Relaxed point defects in YSc5N6 (C2/m)

Each is one defect in a periodic cell, named by the atoms that it adds and removes. Nearby atoms may have rearranged, and its site needn't be the most stable one. Unless it was free, the lattice is the bulk crystal's, which may come from another functional.

Hf in place of one Sc atom (HfN36Sc29Y6, charge +1), relaxed in r2SCAN:
72
Lattice="-8.4003 -4.8507 0.0001 -8.4003 4.8507 0.0001 3.7282 0 -10.5496" pbc="T T T"
N -3.713 -3.191 -9.211
N -0.908 -1.668 -9.21
N -6.49 -1.621 -9.177
N -9.396 -0.001 -9.206
N -3.819 -0.002 -9.189
N 1.81 -0.003 -9.205
N -6.492 1.614 -9.178
N -0.911 1.662 -9.209
N -3.711 3.183 -9.212
Sc -5.603 -3.227 -7.918
Sc -8.418 -1.647 -7.915
Sc -2.792 -1.644 -7.914
Sc -11.205 -0.003 -7.916
Hf -5.604 -0.002 -7.913
Sc -0.003 -0.003 -7.912
Sc -8.415 1.639 -7.916
Sc -2.79 1.639 -7.915
Sc -5.603 3.222 -7.915
N -4.715 -1.621 -6.654
N -4.718 1.615 -6.656
N -7.496 -3.189 -6.621
N -10.298 -1.667 -6.624
N -13.02 -0.004 -6.628
N -7.392 -0.004 -6.645
N -1.815 -0.005 -6.627
N -10.3 1.661 -6.623
N -7.495 3.186 -6.622
Sc -12.128 -1.609 -5.266
Sc -6.539 -1.624 -5.263
Sc -0.93 -1.615 -5.278
Y -9.334 -0.002 -5.278
Y -3.724 -0.001 -5.262
Y 1.863 -0.002 -5.279
Sc -12.129 1.606 -5.269
Sc -6.54 1.62 -5.258
Sc -0.933 1.611 -5.277
N -5.573 -3.186 -3.94
N -8.371 -1.666 -3.942
N -2.778 -1.668 -3.938
N -11.262 -0.004 -3.948
N -5.655 -0.002 -3.927
N -0.058 -0.002 -3.926
N -8.371 1.657 -3.942
N -2.78 1.664 -3.939
N -5.571 3.178 -3.943
Sc -7.466 -3.22 -2.643
Sc -10.266 -1.641 -2.64
Sc -4.67 -1.64 -2.64
Sc -13.073 -0.001 -2.642
Sc -7.468 -0.003 -2.639
Sc -1.864 -0.005 -2.638
Sc -10.265 1.635 -2.641
Sc -4.669 1.634 -2.641
Sc -7.468 3.215 -2.638
N -14.88 -0.005 -1.359
N -9.284 -0.002 -1.356
N -9.365 -3.185 -1.341
N -12.156 -1.67 -1.345
N -6.565 -1.663 -1.341
N -3.675 -0.003 -1.335
N -12.159 1.662 -1.346
N -6.566 1.659 -1.341
N -9.363 3.181 -1.344
Sc -8.394 -1.627 -0.021
Sc -2.805 -1.611 -0.01
Y -11.214 -0.004 -0.02
Y -5.603 -0.004 -0.003
Sc -14.003 1.609 -0.002
Sc -8.395 1.618 -0.018
Sc -2.806 1.605 -0.013
Sc -5.601 3.235 -0.004
Y -8.399 4.847 -0.001
